Relaxed structures from a DFT study of the reaction GaCH3(g) → GaCH3* (adsorption of a growth species) on clean Si(001)-2×1

They can include metastable forms and reference structures, such as a clean host or a free molecule. Learned potentials proposed many of the starting structures, and made any amorphous part.

A slab (CGaH35Si112), relaxed in r2SCAN+rVV10 with the first 64 atoms held:
149
Lattice="15.3748 0 0 0 15.3748 0 0 0 25" pbc="T T F"
H 1.922 0.789 6
H 5.766 0.789 6
H 9.609 0.789 6
H 13.453 0.789 6
H 1.922 3.055 6
H 5.766 3.055 6
H 9.609 3.055 6
H 13.453 3.055 6
H 1.922 4.633 6
H 5.766 4.633 6
H 9.609 4.633 6
H 13.453 4.633 6
H 1.922 6.899 6
H 5.766 6.899 6
H 9.609 6.899 6
H 13.453 6.899 6
H 1.922 8.476 6
H 5.766 8.476 6
H 9.609 8.476 6
H 13.453 8.476 6
H 1.922 10.742 6
H 5.766 10.742 6
H 9.609 10.742 6
H 13.453 10.742 6
H 1.922 12.32 6
H 5.766 12.32 6
H 9.609 12.32 6
H 13.453 12.32 6
H 1.922 14.586 6
H 5.766 14.586 6
H 9.609 14.586 6
H 13.453 14.586 6
Si 1.922 1.922 6.968
Si 5.766 1.922 6.968
Si 9.609 1.922 6.968
Si 13.453 1.922 6.968
Si 1.922 5.766 6.968
Si 5.766 5.766 6.968
Si 9.609 5.766 6.968
Si 13.453 5.766 6.968
Si 1.922 9.609 6.968
Si 5.766 9.609 6.968
Si 9.609 9.609 6.968
Si 13.453 9.609 6.968
Si 1.922 13.453 6.968
Si 5.766 13.453 6.968
Si 9.609 13.453 6.968
Si 13.453 13.453 6.968
Si 0 1.922 8.327
Si 3.844 1.922 8.327
Si 7.687 1.922 8.327
Si 11.531 1.922 8.327
Si 0 5.766 8.327
Si 3.844 5.766 8.327
Si 7.687 5.766 8.327
Si 11.531 5.766 8.327
Si 0 9.609 8.327
Si 3.844 9.609 8.327
Si 7.687 9.609 8.327
Si 11.531 9.609 8.327
Si 0 13.453 8.327
Si 3.844 13.453 8.327
Si 7.687 13.453 8.327
Si 11.531 13.453 8.327
Si 3.915 0 9.683
Si 7.689 0.004 9.701
Si 11.59 0.003 9.692
Si 15.353 0.003 9.694
Si 3.856 3.841 9.682
Si 7.615 3.837 9.677
Si 11.54 3.843 9.687
Si 15.315 3.837 9.673
Si 3.901 7.69 9.677
Si 7.651 7.697 9.671
Si 11.588 7.688 9.676
Si 15.362 7.692 9.675
Si 3.866 11.531 9.685
Si 7.639 11.525 9.695
Si 11.55 11.526 9.689
Si 15.314 11.531 9.681
Si 1.958 0 10.938
Si 1.888 3.838 10.937
Si 9.562 3.811 10.939
Si 1.949 7.687 10.937
Si 9.617 7.696 10.911
Si 1.896 11.533 10.939
Si 9.654 0.024 10.985
Si 9.595 11.516 10.973
Si 5.802 0.003 11.145
Si 5.729 3.832 11.135
Si 13.435 3.822 11.123
Si 5.782 7.691 11.133
Si 13.485 7.696 11.119
Si 5.744 11.536 11.144
Si 13.428 11.537 11.142
Si 13.473 0.017 11.16
Si 9.533 5.772 12.185
Si 1.927 1.92 12.269
Si 9.65 1.94 12.344
Si 1.91 5.762 12.259
Si 1.927 9.609 12.262
Si 9.637 9.569 12.302
Si 9.625 13.449 12.282
Si 1.927 13.454 12.267
Si 5.735 5.764 12.521
Si 13.474 5.76 12.482
Si 5.758 9.61 12.546
Si 13.474 9.608 12.542
Si 5.784 1.921 12.559
Si 13.429 1.938 12.589
Si 5.777 13.456 12.558
Si 13.458 13.458 12.553
Si 11.385 5.756 13.564
Si 3.748 1.811 13.801
Si 0.107 2.029 13.798
Si 7.801 2.053 13.834
Si 0.094 5.649 13.792
Si 7.748 5.611 13.764
Si 3.723 5.871 13.791
Si 3.734 9.501 13.806
Si 11.476 9.52 13.84
Si 0.117 9.72 13.799
Si 7.785 9.715 13.809
Si 0.111 13.348 13.802
Si 7.812 13.368 13.805
Si 3.744 13.56 13.805
Si 11.441 13.58 13.82
Si 11.422 1.941 13.905
Si 0.991 0.004 14.538
Si 8.693 0.032 14.544
Si 2.857 3.837 14.531
Si 8.554 7.638 14.491
Si 0.982 7.68 14.523
Si 2.849 11.534 14.535
Si 10.565 11.552 14.56
Si 10.714 3.964 14.984
Si 10.84 7.561 15.045
Si 10.908 0.031 15.246
Si 8.339 11.537 15.241
Si 3.216 0 15.261
Si 0.634 3.84 15.253
Si 8.299 3.88 15.292
Si 3.201 7.68 15.258
Si 0.626 11.533 15.264
Ga 11.747 5.647 16.38
H 14.085 6.595 16.656
C 13.446 5.985 17.298
H 13.961 5.057 17.543
H 13.242 6.547 18.211

A slab (CGaH35Si112), relaxed in r2SCAN+rVV10 with the first 64 atoms held:
149
Lattice="15.3748 0 0 0 15.3748 0 0 0 25" pbc="T T F"
H 1.922 0.789 6
H 5.766 0.789 6
H 9.609 0.789 6
H 13.453 0.789 6
H 1.922 3.055 6
H 5.766 3.055 6
H 9.609 3.055 6
H 13.453 3.055 6
H 1.922 4.633 6
H 5.766 4.633 6
H 9.609 4.633 6
H 13.453 4.633 6
H 1.922 6.899 6
H 5.766 6.899 6
H 9.609 6.899 6
H 13.453 6.899 6
H 1.922 8.476 6
H 5.766 8.476 6
H 9.609 8.476 6
H 13.453 8.476 6
H 1.922 10.742 6
H 5.766 10.742 6
H 9.609 10.742 6
H 13.453 10.742 6
H 1.922 12.32 6
H 5.766 12.32 6
H 9.609 12.32 6
H 13.453 12.32 6
H 1.922 14.586 6
H 5.766 14.586 6
H 9.609 14.586 6
H 13.453 14.586 6
Si 1.922 1.922 6.968
Si 5.766 1.922 6.968
Si 9.609 1.922 6.968
Si 13.453 1.922 6.968
Si 1.922 5.766 6.968
Si 5.766 5.766 6.968
Si 9.609 5.766 6.968
Si 13.453 5.766 6.968
Si 1.922 9.609 6.968
Si 5.766 9.609 6.968
Si 9.609 9.609 6.968
Si 13.453 9.609 6.968
Si 1.922 13.453 6.968
Si 5.766 13.453 6.968
Si 9.609 13.453 6.968
Si 13.453 13.453 6.968
Si 0 1.922 8.327
Si 3.844 1.922 8.327
Si 7.687 1.922 8.327
Si 11.531 1.922 8.327
Si 0 5.766 8.327
Si 3.844 5.766 8.327
Si 7.687 5.766 8.327
Si 11.531 5.766 8.327
Si 0 9.609 8.327
Si 3.844 9.609 8.327
Si 7.687 9.609 8.327
Si 11.531 9.609 8.327
Si 0 13.453 8.327
Si 3.844 13.453 8.327
Si 7.687 13.453 8.327
Si 11.531 13.453 8.327
Si 3.864 0 9.684
Si 15.312 0 9.683
Si 3.913 3.844 9.682
Si 7.691 3.848 9.699
Si 11.592 3.846 9.693
Si 15.352 3.847 9.695
Si 3.854 7.684 9.681
Si 7.617 7.681 9.676
Si 11.541 7.687 9.689
Si 15.312 7.681 9.674
Si 3.9 11.533 9.676
Si 7.654 11.54 9.668
Si 11.588 11.532 9.678
Si 15.36 11.536 9.676
Si 7.642 15.369 9.694
Si 11.551 15.369 9.691
Si 1.895 0.002 10.939
Si 1.957 3.843 10.938
Si 1.886 7.681 10.936
Si 9.563 7.656 10.941
Si 1.949 11.531 10.937
Si 9.616 11.54 10.914
Si 9.655 3.868 10.985
Si 9.596 15.359 10.975
Si 5.744 0.006 11.139
Si 13.428 0.006 11.147
Si 5.802 3.847 11.142
Si 5.729 7.675 11.13
Si 13.434 7.667 11.127
Si 5.784 11.535 11.128
Si 13.485 11.541 11.123
Si 13.472 3.86 11.163
Si 9.529 9.616 12.189
Si 1.929 1.922 12.267
Si 9.624 1.918 12.283
Si 1.929 5.763 12.269
Si 9.65 5.784 12.344
Si 1.91 9.606 12.259
Si 9.635 13.413 12.306
Si 1.929 13.453 12.262
Si 5.736 9.607 12.514
Si 13.473 9.605 12.489
Si 5.761 13.455 12.539
Si 13.475 13.452 12.549
Si 5.777 1.925 12.552
Si 13.456 1.927 12.559
Si 5.784 5.765 12.554
Si 13.429 5.781 12.594
Si 11.381 9.601 13.567
Si 0.114 1.817 13.803
Si 7.809 1.837 13.802
Si 3.747 2.03 13.803
Si 11.437 2.05 13.825
Si 3.751 5.655 13.8
Si 0.109 5.871 13.799
Si 7.799 5.898 13.832
Si 0.097 9.496 13.796
Si 7.742 9.456 13.766
Si 3.727 9.711 13.785
Si 3.74 13.348 13.801
Si 11.473 13.366 13.844
Si 0.122 13.561 13.804
Si 7.78 13.557 13.811
Si 11.42 5.784 13.908
Si 2.859 0.003 14.538
Si 1.001 3.847 14.535
Si 8.682 3.876 14.546
Si 2.861 7.68 14.531
Si 0.998 11.523 14.526
Si 8.544 11.482 14.499
Si 10.556 0.021 14.564
Si 10.707 7.808 14.985
Si 10.832 11.406 15.047
Si 8.328 0.007 15.241
Si 10.896 3.876 15.249
Si 0.634 0.002 15.264
Si 3.225 3.845 15.26
Si 0.637 7.683 15.252
Si 8.291 7.724 15.294
Si 3.223 11.523 15.251
Ga 11.741 9.492 16.381
H 14.064 10.469 16.668
C 13.439 9.833 17.299
H 13.97 8.909 17.52
H 13.231 10.371 18.226
